Relaxed structures from a DFT study of these cases:
- Ta in place of one Co atom 0.1 Å below the Co/Si-terminated CoSi(100) surface
- Ta in place of one Co atom 0.9 Å below the Co/Si-terminated CoSi(100) surface
- Ta in place of one Co atom 3.0 Å below the Co/Si-terminated CoSi(100) surface
- Ta in place of one Co atom 4.3 Å below the Co/Si-terminated CoSi(100) surface

They can include metastable forms, forms that only their symmetry keeps from distorting, and reference structures, such as a clean host or a free molecule. Many lattices were held, and may come from another functional. Learned potentials proposed many of the starting structures, and made any amorphous part.

A slab (39 Co, 40 Si and 1 Ta atoms), relaxed in rev-vdW-DF2 with the first 24 atoms held:
80
Lattice="8.833 0 0 0 8.833 0 0 0 23.3" pbc="T T F"
Co 3.776 1.568 5.5
Co 8.193 1.568 5.5
Co 3.776 5.985 5.5
Co 8.193 5.985 5.5
Si 2.903 3.722 5.555
Si 7.319 3.722 5.555
Si 2.903 8.139 5.555
Si 7.319 8.139 5.555
Si 1.514 1.514 6.374
Si 5.93 1.514 6.374
Co 0.64 3.776 6.428
Co 5.056 3.776 6.428
Si 1.514 5.93 6.374
Si 5.93 5.93 6.374
Co 0.64 8.193 6.428
Co 5.056 8.193 6.428
Co 2.848 2.848 7.708
Co 7.265 2.848 7.708
Co 2.848 7.265 7.708
Co 7.265 7.265 7.708
Si 3.722 0.695 7.763
Si 8.139 0.695 7.763
Si 3.722 5.111 7.763
Si 8.139 5.111 7.763
Co 1.577 0.633 8.633
Co 5.993 0.631 8.631
Si 0.688 2.895 8.566
Si 5.105 2.894 8.565
Co 1.574 5.046 8.635
Co 5.993 5.047 8.632
Si 0.689 7.308 8.565
Si 5.103 7.307 8.565
Co 3.778 1.556 9.917
Co 8.197 1.559 9.919
Co 3.776 5.968 9.923
Co 8.197 5.969 9.923
Si 2.902 3.709 9.975
Si 7.323 3.712 9.977
Si 2.901 8.122 9.97
Si 7.321 8.125 9.968
Si 1.512 1.509 10.786
Si 5.934 1.507 10.781
Co 5.054 3.76 10.834
Si 1.51 5.914 10.796
Si 5.928 5.917 10.785
Co 0.642 8.177 10.827
Co 5.058 8.173 10.827
Co 0.647 3.765 10.852
Co 2.836 2.84 12.127
Co 7.26 2.844 12.125
Co 2.83 7.245 12.118
Co 7.256 7.253 12.112
Si 3.723 0.672 12.172
Si 8.147 0.681 12.183
Si 3.711 5.086 12.202
Si 8.139 5.085 12.201
Co 1.582 0.647 12.998
Co 5.995 0.64 12.99
Si 5.111 2.889 12.994
Co 5.985 5.059 13.01
Si 0.688 7.319 12.995
Si 5.115 7.312 12.994
Si 0.706 2.904 13.056
Co 1.555 5.053 13.096
Co 3.746 1.545 14.285
Co 8.161 1.562 14.299
Co 3.757 6.01 14.301
Co 8.162 5.99 14.305
Si 2.912 3.708 14.5
Si 7.247 3.721 14.533
Si 2.906 8.167 14.523
Si 7.294 8.15 14.5
Co 5.076 3.778 15.118
Co 0.647 8.224 15.085
Co 5.111 8.202 15.117
Si 1.527 1.476 15.203
Si 5.894 1.579 15.165
Si 5.91 5.991 15.173
Si 1.548 6.164 15.23
Ta 0.641 3.844 15.625

A slab (39 Co, 40 Si and 1 Ta atoms), relaxed in rev-vdW-DF2 with the first 24 atoms held:
80
Lattice="8.833 0 0 0 8.833 0 0 0 23.3" pbc="T T F"
Co 3.776 1.568 5.5
Co 8.193 1.568 5.5
Co 3.776 5.985 5.5
Co 8.193 5.985 5.5
Si 2.903 3.722 5.555
Si 7.319 3.722 5.555
Si 2.903 8.139 5.555
Si 7.319 8.139 5.555
Si 1.514 1.514 6.374
Si 5.93 1.514 6.374
Co 0.64 3.776 6.428
Co 5.056 3.776 6.428
Si 1.514 5.93 6.374
Si 5.93 5.93 6.374
Co 0.64 8.193 6.428
Co 5.056 8.193 6.428
Co 2.848 2.848 7.708
Co 7.265 2.848 7.708
Co 2.848 7.265 7.708
Co 7.265 7.265 7.708
Si 3.722 0.695 7.763
Si 8.139 0.695 7.763
Si 3.722 5.111 7.763
Si 8.139 5.111 7.763
Co 1.57 0.627 8.632
Co 5.995 0.634 8.632
Si 0.689 2.895 8.569
Si 5.108 2.898 8.565
Co 1.572 5.049 8.631
Co 5.997 5.05 8.633
Si 0.688 7.306 8.567
Si 5.103 7.307 8.562
Co 3.781 1.553 9.907
Co 8.196 1.556 9.918
Co 3.774 5.968 9.922
Co 8.206 5.972 9.929
Si 2.905 3.714 9.964
Si 7.327 3.712 9.979
Si 2.9 8.124 9.972
Si 7.324 8.126 9.969
Si 1.508 1.491 10.789
Si 5.925 1.522 10.782
Co 5.055 3.783 10.825
Si 1.522 5.904 10.803
Si 5.924 5.927 10.786
Co 5.063 8.183 10.805
Co 0.652 3.755 10.86
Co 0.638 8.18 10.862
Co 2.846 2.796 12.083
Co 7.267 2.833 12.124
Co 2.822 7.254 12.114
Co 7.249 7.255 12.115
Si 3.724 0.665 12.175
Si 8.129 0.672 12.195
Si 3.715 5.081 12.247
Si 8.148 5.073 12.197
Co 5.951 0.703 13.014
Si 5.109 2.943 12.983
Co 6 5.092 13.021
Si 0.687 7.274 13.01
Si 5.103 7.356 12.966
Co 1.591 0.61 13.076
Si 0.781 2.847 13.054
Co 1.584 5.045 13.068
Co 8.102 1.549 14.313
Co 8.101 5.955 14.303
Co 3.766 6.12 14.316
Si 7.355 3.738 14.531
Si 7.183 8.123 14.495
Ta 3.478 1.78 14.6
Si 2.72 8.082 14.765
Co 5.136 3.848 15.093
Si 2.911 4.231 15.086
Co 0.484 8.068 15.141
Co 4.962 8.347 15.053
Si 5.994 1.646 15.226
Co 0.765 3.599 15.157
Si 5.89 6.079 15.198
Si 1.329 5.98 15.288
Si 1.134 1.318 15.511

A slab (39 Co, 40 Si and 1 Ta atoms), relaxed in rev-vdW-DF2 with the first 24 atoms held:
80
Lattice="8.833 0 0 0 8.833 0 0 0 23.3" pbc="T T F"
Co 3.776 1.568 5.5
Co 8.193 1.568 5.5
Co 3.776 5.985 5.5
Co 8.193 5.985 5.5
Si 2.903 3.722 5.555
Si 7.319 3.722 5.555
Si 2.903 8.139 5.555
Si 7.319 8.139 5.555
Si 1.514 1.514 6.374
Si 5.93 1.514 6.374
Co 0.64 3.776 6.428
Co 5.056 3.776 6.428
Si 1.514 5.93 6.374
Si 5.93 5.93 6.374
Co 0.64 8.193 6.428
Co 5.056 8.193 6.428
Co 2.848 2.848 7.708
Co 7.265 2.848 7.708
Co 2.848 7.265 7.708
Co 7.265 7.265 7.708
Si 3.722 0.695 7.763
Si 8.139 0.695 7.763
Si 3.722 5.111 7.763
Si 8.139 5.111 7.763
Co 1.572 0.611 8.649
Co 5.982 0.651 8.62
Si 0.691 2.893 8.557
Si 5.102 2.891 8.564
Co 5.995 5.042 8.633
Co 1.563 5.05 8.644
Si 0.686 7.297 8.571
Si 5.1 7.308 8.562
Co 3.794 1.538 9.931
Co 8.212 1.578 9.917
Co 3.773 5.959 9.918
Si 7.314 8.142 9.889
Si 2.917 3.7 9.971
Si 7.32 3.707 9.982
Co 8.207 5.974 9.99
Si 2.914 8.12 9.958
Si 1.552 1.496 10.782
Si 5.954 1.495 10.802
Co 0.681 3.716 10.834
Co 5.057 3.74 10.846
Si 1.511 5.896 10.818
Si 5.893 5.884 10.774
Co 0.579 8.173 10.91
Co 5.092 8.18 10.871
Co 2.865 2.839 12.137
Co 2.871 7.25 12.068
Si 3.748 0.699 12.202
Si 8.251 0.87 12.201
Co 7.229 2.858 12.177
Si 8.198 4.924 12.225
Si 3.735 5.08 12.228
Ta 7.288 7.307 12.35
Co 1.631 0.671 13.032
Si 5.102 2.905 13.043
Co 6.049 0.592 13.05
Si 0.748 2.889 13.074
Co 1.61 5.033 13.069
Co 6.001 5.097 13.052
Si 0.944 7.29 13.129
Si 4.881 7.344 13.113
Co 3.753 1.571 14.339
Co 8.178 6.007 14.293
Co 8.134 1.569 14.376
Co 3.671 5.961 14.407
Si 2.898 3.721 14.623
Si 7.305 3.747 14.636
Si 2.882 8.198 14.73
Si 7.275 8.234 15.023
Co 0.669 8.215 15.144
Si 1.488 1.578 15.227
Si 5.881 1.589 15.237
Co 0.68 3.769 15.173
Co 5.104 3.79 15.153
Si 5.876 6.02 15.2
Co 5.064 8.205 15.216
Si 1.461 5.969 15.294

A slab (39 Co, 40 Si and 1 Ta atoms), relaxed in rev-vdW-DF2 with the first 24 atoms held:
80
Lattice="8.833 0 0 0 8.833 0 0 0 23.3" pbc="T T F"
Co 3.776 1.568 5.5
Co 8.193 1.568 5.5
Co 3.776 5.985 5.5
Co 8.193 5.985 5.5
Si 2.903 3.722 5.555
Si 7.319 3.722 5.555
Si 2.903 8.139 5.555
Si 7.319 8.139 5.555
Si 1.514 1.514 6.374
Si 5.93 1.514 6.374
Co 0.64 3.776 6.428
Co 5.056 3.776 6.428
Si 1.514 5.93 6.374
Si 5.93 5.93 6.374
Co 0.64 8.193 6.428
Co 5.056 8.193 6.428
Co 2.848 2.848 7.708
Co 7.265 2.848 7.708
Co 2.848 7.265 7.708
Co 7.265 7.265 7.708
Si 3.722 0.695 7.763
Si 8.139 0.695 7.763
Si 3.722 5.111 7.763
Si 8.139 5.111 7.763
Si 5.115 7.265 8.491
Co 1.536 0.666 8.622
Si 0.695 2.913 8.576
Si 5.094 2.903 8.567
Co 5.992 5.022 8.622
Si 0.687 7.299 8.556
Co 5.997 0.635 8.715
Co 1.599 5.06 8.655
Co 3.774 1.564 9.925
Co 8.211 1.589 9.937
Co 8.23 5.947 9.939
Si 7.431 8.109 9.935
Si 2.892 3.731 10.015
Si 7.346 3.725 9.983
Co 3.791 6.032 9.958
Si 2.732 8.138 9.957
Si 1.503 1.539 10.838
Si 5.969 1.701 10.818
Si 6.015 5.816 10.791
Si 1.512 5.929 10.841
Co 0.646 3.787 10.876
Co 5.029 3.793 10.882
Co 0.628 8.199 10.901
Ta 5.028 8.215 10.941
Si 8.107 0.714 12.239
Co 2.815 2.908 12.195
Co 7.269 2.914 12.204
Co 2.837 7.266 12.176
Co 7.184 7.278 12.165
Si 3.743 5.146 12.284
Si 8.151 5.127 12.264
Si 3.628 0.786 12.359
Co 1.513 0.7 13.106
Co 5.988 0.669 13.094
Si 0.674 2.948 13.072
Si 5.093 2.939 13.09
Co 1.569 5.123 13.093
Co 5.994 5.102 13.116
Si 0.672 7.361 13.082
Si 5.102 7.308 13.296
Co 3.695 1.63 14.446
Co 8.109 1.621 14.382
Co 8.115 6.052 14.369
Co 3.681 5.997 14.456
Si 2.862 3.783 14.63
Si 7.278 3.786 14.622
Si 2.872 8.215 14.663
Si 7.281 8.223 14.679
Co 0.643 3.847 15.178
Co 5.066 3.826 15.207
Co 0.655 8.258 15.194
Si 1.424 1.64 15.269
Si 5.869 1.646 15.292
Si 5.873 6.017 15.348
Si 1.428 6.059 15.26
Co 5.078 8.269 15.295
